Relaxed point defects in Cu2MoS4 (I-42m)

Each is one defect in a periodic cell, named by the atoms that it adds and removes. Nearby atoms may have rearranged, and its site needn't be the most stable one. Unless it was free, the lattice is the bulk crystal's, which may come from another functional.

Nb in place of one Mo atom (Cu32Mo15NbS64, charge -1), loosely relaxed in r2SCAN+rVV10:
112
Lattice="0 -10.7349 -10.0857 -10.7349 0 -10.0857 10.7349 0 -10.0857" pbc="T T T"
S -1.398 -9.335 -26.512
Cu 2.684 -10.734 -25.223
Cu 0.001 -8.05 -25.224
S -3.97 -9.341 -23.932
S 1.393 -9.341 -23.935
S -1.393 -6.763 -23.933
S -6.625 -9.462 -21.463
S -1.285 -9.451 -21.464
S 4.061 -9.441 -21.461
S -4.082 -6.658 -21.464
S 1.294 -6.675 -21.462
S -1.28 -4.112 -21.462
Cu -5.363 -8.054 -20.171
Cu -0.002 -8.062 -20.172
Cu 5.356 -8.053 -20.172
Cu -2.686 -5.379 -20.171
Mo -0.002 -5.39 -20.17
Cu 2.682 -5.376 -20.172
Mo 5.367 -5.37 -20.171
Cu -0.006 -2.726 -20.169
S 6.625 -9.455 -18.881
S -9.372 -9.375 -18.89
S -4.062 -9.438 -18.88
S 1.284 -9.448 -18.879
S -6.661 -6.659 -18.891
S -1.299 -6.677 -18.88
S 4.077 -6.657 -18.88
S -4.078 -4.078 -18.891
S 1.278 -4.108 -18.878
S -1.365 -1.36 -18.89
S -6.761 -9.333 -16.419
S -1.393 -9.341 -16.411
S 3.971 -9.341 -16.415
S -9.329 -6.764 -16.419
S -3.971 -6.763 -16.42
S 1.397 -6.767 -16.412
S 6.763 -6.761 -16.419
S -6.761 -3.974 -16.421
S -1.401 -3.973 -16.419
S 3.975 -3.974 -16.421
S -3.969 -1.405 -16.418
S 1.402 -1.401 -16.424
Cu -2.684 -10.734 -15.121
Cu 0 -8.051 -15.122
Mo 2.684 -8.052 -15.123
Mo 8.053 -8.052 -15.135
Mo -8.047 -8.049 -15.129
Cu -5.367 -8.049 -15.129
Mo -2.685 -8.049 -15.128
Cu 5.367 -8.05 -15.13
Cu -8.049 -5.367 -15.129
Cu -2.686 -5.367 -15.129
Cu 2.685 -5.367 -15.129
Cu 8.05 -5.367 -15.13
Mo -8.048 -2.687 -15.128
Cu -5.367 -2.685 -15.129
Mo -2.685 -2.687 -15.129
Cu 0 -2.684 -15.137
Mo 2.684 -2.683 -15.134
Cu 5.368 -2.685 -15.13
Mo 8.053 -2.684 -15.122
Cu -2.684 0 -15.139
S -1.393 -1.392 -13.85
S -3.972 -9.333 -13.84
S 1.399 -9.336 -13.834
S -6.76 -6.76 -13.838
S -1.401 -6.762 -13.84
S 3.975 -6.759 -13.839
S -9.334 -3.973 -13.839
S -3.974 -3.974 -13.837
S 1.393 -3.97 -13.845
S 6.76 -3.975 -13.839
S -6.762 -1.4 -13.84
S 3.971 -1.393 -13.846
S -1.358 -9.376 -11.369
S -4.078 -6.66 -11.368
S 1.281 -6.626 -11.38
S -6.656 -4.081 -11.366
S -1.295 -4.062 -11.375
S 4.082 -4.083 -11.378
S -9.374 -1.365 -11.37
S -4.061 -1.297 -11.375
S 1.283 -1.284 -11.381
S 6.625 -1.281 -11.38
Cu 0.004 -8.008 -10.085
Cu -2.684 -5.361 -10.087
Cu 2.683 -5.358 -10.086
Mo 5.366 -5.37 -10.086
Mo 0.001 -5.345 -10.086
Cu -5.359 -2.686 -10.086
Cu -0.001 -2.672 -10.087
Cu 5.358 -2.685 -10.086
Cu -8.011 -0.012 -10.091
Mo -5.347 -0.002 -10.083
Cu -2.675 0 -10.085
Mo -0.001 0 -10.086
Cu 2.671 0 -10.086
Mo 5.345 -0.002 -10.087
Cu 8.007 -0.001 -10.087
S -1.28 -6.628 -8.794
S -4.08 -4.082 -8.794
S 1.296 -4.057 -8.797
S -6.628 -1.284 -8.793
S -1.286 -1.285 -8.793
S 4.058 -1.298 -8.797
S -1.393 -3.97 -6.329
S -3.967 -1.396 -6.326
S 1.397 -1.395 -6.323
Cu 0.001 -2.684 -5.036
Cu 2.685 0 -5.036
S -1.399 -1.398 -3.748
Nb -0.001 -0.001 0

Nb in place of one Mo atom (Cu32Mo15NbS64, atomic moments summing to 0.8 μB), loosely relaxed in r2SCAN+rVV10:
112
Lattice="0 -10.7349 -10.0857 -10.7349 0 -10.0857 10.7349 0 -10.0857" pbc="T T T"
S -1.396 -9.338 -26.511
Cu 2.682 -10.732 -25.225
Cu 0 -8.05 -25.225
S -3.97 -9.341 -23.931
S 1.392 -9.341 -23.936
S -1.393 -6.764 -23.932
S -6.621 -9.458 -21.453
S -1.278 -9.458 -21.467
S 4.061 -9.447 -21.467
S -4.074 -6.665 -21.468
S 1.299 -6.684 -21.463
S -1.283 -4.117 -21.451
Cu -5.348 -8.058 -20.168
Cu 0.005 -8.073 -20.174
Cu 5.359 -8.057 -20.184
Mo -5.362 -5.376 -20.178
Cu -2.681 -5.393 -20.168
Mo 0.003 -5.407 -20.17
Cu 2.688 -5.385 -20.176
Mo 5.373 -5.375 -20.172
Cu -0.006 -2.732 -20.165
Nb 0.006 -0.007 -20.169
S 1.292 -9.456 -18.88
S 6.634 -9.458 -18.898
S -9.373 -9.374 -18.902
S -4.048 -9.445 -18.882
S -6.654 -6.663 -18.894
S -1.292 -6.691 -18.881
S 4.083 -6.665 -18.883
S -4.074 -4.084 -18.895
S 1.283 -4.119 -18.881
S -1.365 -1.36 -18.901
S -6.762 -9.333 -16.421
S -1.391 -9.343 -16.409
S 3.972 -9.342 -16.413
S -9.333 -6.763 -16.419
S -3.972 -6.762 -16.418
S 1.396 -6.766 -16.409
S 6.764 -6.763 -16.419
S -6.76 -3.974 -16.42
S -1.401 -3.971 -16.421
S 3.977 -3.976 -16.42
S -3.971 -1.401 -16.419
S 1.398 -1.396 -16.425
Cu -2.683 -10.734 -15.121
Cu 0 -8.051 -15.121
Mo 2.686 -8.052 -15.123
Cu 5.369 -8.05 -15.131
Mo 8.053 -8.052 -15.135
Mo -8.049 -8.048 -15.13
Cu -5.369 -8.048 -15.132
Mo -2.685 -8.049 -15.129
Cu -8.051 -5.367 -15.131
Cu -2.686 -5.365 -15.132
Cu 2.685 -5.367 -15.13
Cu 8.05 -5.367 -15.13
Mo -8.048 -2.686 -15.128
Cu -5.367 -2.684 -15.131
Mo -2.686 -2.684 -15.13
Cu -0.002 -2.682 -15.14
Mo 2.684 -2.683 -15.138
Cu 5.368 -2.685 -15.13
Mo 8.053 -2.685 -15.123
Cu -2.684 0.001 -15.139
S -1.393 -1.39 -13.851
S -3.975 -9.333 -13.841
S 1.398 -9.339 -13.834
S -6.762 -6.76 -13.84
S -1.401 -6.759 -13.842
S 3.977 -6.759 -13.84
S -9.335 -3.974 -13.839
S -3.974 -3.972 -13.84
S 1.393 -3.968 -13.849
S 6.76 -3.976 -13.839
S -6.761 -1.4 -13.839
S 3.969 -1.392 -13.849
S -1.355 -9.377 -11.359
S -4.077 -6.661 -11.377
S 1.297 -6.627 -11.385
S -6.65 -4.086 -11.368
S -1.289 -4.063 -11.382
S 4.088 -4.088 -11.382
S -4.051 -1.302 -11.376
S 1.29 -1.291 -11.385
S 6.625 -1.296 -11.385
S -9.354 -1.387 -11.33
Cu 0.011 -8.013 -10.109
Cu -2.679 -5.364 -10.099
Cu 2.691 -5.359 -10.087
Mo 0.005 -5.344 -10.095
Cu -5.349 -2.692 -10.09
Cu 0.004 -2.677 -10.092
Cu 5.359 -2.692 -10.087
Cu -8.004 -0.009 -10.086
Mo -5.33 -0.007 -10.084
Cu -2.663 -0.007 -10.088
Mo 0.006 -0.007 -10.087
Cu 2.675 -0.006 -10.091
Mo 5.343 -0.007 -10.095
Cu 8.011 -0.008 -10.11
S -1.276 -6.636 -8.811
S -4.07 -4.088 -8.797
S 1.299 -4.064 -8.802
S -6.617 -1.289 -8.797
S -1.279 -1.293 -8.794
S 4.063 -1.3 -8.801
S -1.392 -3.971 -6.327
S -3.967 -1.395 -6.323
S 1.396 -1.395 -6.322
Cu 0.001 -2.684 -5.037
Cu 2.685 -0.001 -5.037
S -1.396 -1.397 -3.748

Nb in place of one Mo atom (Cu16Mo7NbS32, charge +1, atomic moments summing to 1.5 μB), loosely relaxed in HSE06:
56
Lattice="-10.7349 0 0 0 -10.7349 0 -5.3674 -5.3674 10.0857" pbc="T T T"
Mo -5.367 -10.734 0.004
Nb -0.007 -10.728 0.005
Mo -5.369 -5.366 0.004
Cu -2.69 -5.373 0.002
Mo -0.001 -5.371 0.004
Cu -0.013 -2.726 0.01
Cu -8.012 -0.01 0.002
S -9.375 -9.369 1.249
S -1.378 -1.357 1.243
S -4.106 -9.458 1.281
S -6.631 -6.627 1.301
S -1.272 -6.634 1.285
S -9.464 -4.108 1.29
S -4.107 -4.107 1.302
S -6.624 -1.274 1.292
S -9.311 -12.157 3.731
S -12.15 -9.318 3.741
S -3.957 -12.166 3.753
S -6.78 -9.301 3.76
S -9.303 -6.776 3.754
S -3.947 -6.787 3.751
S -12.168 -3.953 3.759
S -6.788 -3.946 3.771
Mo -8.057 -13.411 5.047
Cu -8.056 -10.729 5.024
Cu -2.683 -10.738 5.025
Cu -10.73 -8.05 5.025
Mo -2.679 -8.054 5.036
Cu -10.74 -2.678 5.023
Cu -5.371 -13.42 5.062
Mo -2.69 -13.422 5.051
Mo -8.047 -8.044 5.052
Cu -5.361 -8.046 5.056
Cu -13.422 -5.373 5.055
Cu -8.049 -5.362 5.063
S -12.154 -12.149 6.327
S -6.795 -12.137 6.332
S -9.319 -9.314 6.328
S -3.938 -9.317 6.333
S -12.152 -6.796 6.333
S -9.331 -3.938 6.333
S -6.783 -6.784 6.353
S -3.95 -3.951 6.352
S -11.999 -14.834 8.799
S -6.712 -14.752 8.812
S -14.833 -11.992 8.802
S -9.48 -11.994 8.79
S -11.995 -9.473 8.785
S -6.642 -9.478 8.801
S -9.479 -6.635 8.8
S -14.74 -6.738 8.867
Cu -10.742 -13.414 10.083
Cu -5.366 -13.384 10.078
Cu -13.415 -10.734 10.082
Cu -10.732 -8.056 10.083
Cu -8.088 -5.361 10.068

Nb in place of one Mo atom (Cu16Mo7NbS32, atomic moments summing to 0.7 μB), loosely relaxed in HSE06:
56
Lattice="-10.7349 0 0 0 -10.7349 0 -5.3674 -5.3674 10.0857" pbc="T T T"
Nb -10.729 -10.74 0.025
Cu -8.008 -10.731 0.004
Cu -8.049 -5.363 0.004
Mo -5.367 -5.371 0
Cu -5.365 -2.69 0.005
Cu -0.026 -2.729 0.012
S -4.087 -9.471 1.269
S -9.393 -9.393 1.288
S -1.261 -6.656 1.272
S -6.629 -6.637 1.291
S -9.482 -4.118 1.297
S -4.098 -4.115 1.294
S -6.615 -1.261 1.296
S -1.349 -1.335 1.288
S -9.309 -12.159 3.725
S -3.954 -12.167 3.748
S -12.155 -9.313 3.739
S -9.303 -6.78 3.749
S -6.782 -9.3 3.756
S -3.95 -6.785 3.751
S -12.169 -3.953 3.756
S -6.784 -3.949 3.764
Mo -8.055 -13.413 5.039
Cu -8.057 -10.731 5.02
Cu -2.685 -10.738 5.023
Mo -2.68 -8.054 5.036
Cu -10.731 -8.049 5.024
Mo -8.048 -8.047 5.048
Cu -10.737 -2.678 5.019
Mo -2.687 -2.686 5.047
Cu -5.37 -13.417 5.059
Cu -5.364 -8.044 5.056
Cu -8.051 -5.364 5.059
Cu -2.69 -5.371 5.055
S -12.15 -12.149 6.322
S -6.798 -12.141 6.33
S -9.32 -9.319 6.324
S -3.938 -9.32 6.33
S -12.15 -6.796 6.331
S -9.326 -3.935 6.33
S -6.789 -6.788 6.353
S -3.946 -3.945 6.352
S -11.991 -14.839 8.788
S -6.693 -14.773 8.795
S -14.823 -11.983 8.782
S -9.481 -11.995 8.783
S -11.997 -9.47 8.793
S -6.642 -9.486 8.792
S -9.483 -6.647 8.783
S -14.727 -6.755 8.873
Cu -8.077 -5.379 10.05
Cu -16.082 -13.395 10.051
Cu -10.734 -13.421 10.075
Cu -8.053 -10.752 10.08
Mo -5.368 -10.748 10.078
Mo -10.725 -5.371 10.077

Nb in place of one Mo atom (Cu16Mo7NbS32, charge -1), loosely relaxed in HSE06:
56
Lattice="-10.7349 0 0 0 -10.7349 0 -5.3674 -5.3674 10.0857" pbc="T T T"
Cu -10.733 -8.017 0.002
Cu -8.05 -5.359 0.003
Mo -5.368 -5.367 0.002
Cu -2.685 -5.367 -0.001
Mo -0.001 -5.366 0.002
Cu -5.37 -2.686 0.002
Cu -0.012 -2.718 0.006
Mo -5.369 0 0.002
Nb -0.001 -0.001 0.001
S -4.115 -9.468 1.299
S -9.396 -9.399 1.3
S -6.633 -6.629 1.293
S -1.265 -6.624 1.3
S -9.474 -4.109 1.303
S -4.104 -4.104 1.293
S -6.623 -1.267 1.302
S -1.342 -1.334 1.301
S -9.313 -12.156 3.734
S -3.952 -12.168 3.75
S -12.158 -9.312 3.738
S -9.301 -6.783 3.749
S -3.948 -6.786 3.749
S -6.782 -9.302 3.759
S -12.167 -3.951 3.759
S -6.788 -3.946 3.76
Mo -8.056 -13.413 5.04
Cu -8.056 -10.732 5.03
Cu -2.684 -10.739 5.029
Mo -13.413 -8.055 5.036
Cu -10.73 -8.051 5.028
Mo -8.046 -8.047 5.05
Cu -10.738 -2.678 5.031
Mo -2.688 -2.688 5.05
Cu -5.37 -13.418 5.056
Cu -5.362 -8.044 5.056
Cu -8.051 -5.365 5.056
Cu -2.69 -5.372 5.055
S -12.154 -12.152 6.332
S -6.798 -12.147 6.333
S -9.318 -9.316 6.332
S -3.936 -9.318 6.332
S -12.15 -6.798 6.331
S -9.322 -3.936 6.333
S -6.788 -6.788 6.35
S -3.947 -3.947 6.35
S -11.993 -14.842 8.784
S -6.702 -14.765 8.781
S -14.838 -11.985 8.793
S -9.476 -11.997 8.798
S -11.997 -9.471 8.791
S -6.633 -9.48 8.784
S -14.767 -6.709 8.792
S -9.483 -6.629 8.79
Cu -8.086 -16.099 10.084
Cu -10.743 -13.419 10.084
Cu -13.387 -5.379 10.084
